Relaxed structures: In0.9375Ga0.0625As/In0.25Ga0.75Sb on InAs(001)

Each layer is strained to the substrate's lattice, and an alloy is one quasirandom cell.

A superlattice of the two layers (As24Ga18In30Sb24), relaxed in r2SCAN:
96
Lattice="8.6069 0 0 0 8.6069 0 0 0 37.0994" pbc="T T T"
In 4.327 0.015 0.766
In 8.579 0.014 0.757
In 4.329 4.29 0.824
In 8.581 4.29 0.762
As 2.147 0.022 2.259
As 6.456 0.009 2.308
As 2.136 4.283 2.28
As 6.472 4.296 2.33
In 2.147 2.148 3.839
In 6.46 2.147 3.838
In 2.148 6.461 3.77
In 6.459 6.462 3.814
As 0.01 6.459 5.304
As 4.294 6.457 5.297
As 4.315 2.152 5.354
As 8.595 2.151 5.362
In 4.325 4.33 6.846
In 8.588 4.33 6.847
In 4.325 8.583 6.844
In 8.588 8.583 6.846
As 2.152 0 8.314
As 2.153 4.306 8.322
As 6.457 4.406 8.408
As 6.458 8.508 8.401
In 2.15 2.148 9.818
In 6.462 2.149 9.823
In 2.151 6.461 9.818
Ga 6.462 6.462 9.817
As 4.404 6.471 11.218
As 8.512 6.461 11.236
As 0.006 2.149 11.332
As 4.302 2.138 11.313
In 4.319 4.331 12.75
In 8.597 4.332 12.798
In 4.321 8.581 12.807
In 8.596 8.582 12.813
As 2.179 4.332 14.277
As 6.434 4.308 14.285
As 2.157 8.584 14.328
As 6.456 8.603 14.339
In 2.182 2.176 15.807
In 6.434 2.176 15.806
In 6.434 6.433 15.816
In 2.182 6.435 15.86
As 8.598 2.258 17.285
As 8.586 6.351 17.312
As 4.323 2.154 17.384
As 4.335 6.454 17.409
Ga 4.353 0.007 18.717
In 8.569 0.009 18.688
Ga 4.341 4.296 18.72
Ga 8.567 4.296 18.691
Sb 2.142 4.302 20.149
Sb 2.241 0.002 20.231
Sb 6.46 4.289 20.316
Sb 6.38 0.015 20.398
In 2.157 2.176 21.912
Ga 6.434 2.173 21.921
In 2.158 6.431 21.908
Ga 6.436 6.435 21.866
Sb 8.515 2.15 23.54
Sb 4.408 6.443 23.52
Sb 8.492 6.453 23.502
Sb 4.382 2.161 23.56
Ga 4.351 4.318 25.049
Ga 8.552 4.318 25.05
Ga 4.353 8.588 25.055
Ga 8.552 8.589 25.053
Sb 2.161 4.38 26.5
Sb 2.15 8.517 26.52
Sb 6.438 4.303 26.629
Sb 6.452 0 26.654
Ga 2.174 6.434 28.142
In 2.169 2.157 28.164
Ga 6.433 2.167 28.162
Ga 6.438 6.439 28.155
Sb 8.598 6.377 29.64
Sb 8.5 2.237 29.741
Sb 4.321 6.45 29.722
Sb 4.407 2.143 29.817
Ga 4.356 4.322 31.3
Ga 8.543 4.338 31.297
Ga 4.375 8.574 31.309
In 8.551 8.579 31.322
Sb 2.144 4.309 32.718
Sb 2.255 8.603 32.818
Sb 6.448 4.335 32.934
Sb 6.367 8.578 33.034
In 2.166 2.184 34.492
Ga 6.428 2.178 34.493
In 2.166 6.425 34.505
Ga 6.426 6.429 34.561
Sb 4.388 2.182 36.134
Sb 8.512 2.154 36.087
Sb 8.527 6.453 36.124
Sb 4.371 6.427 36.173
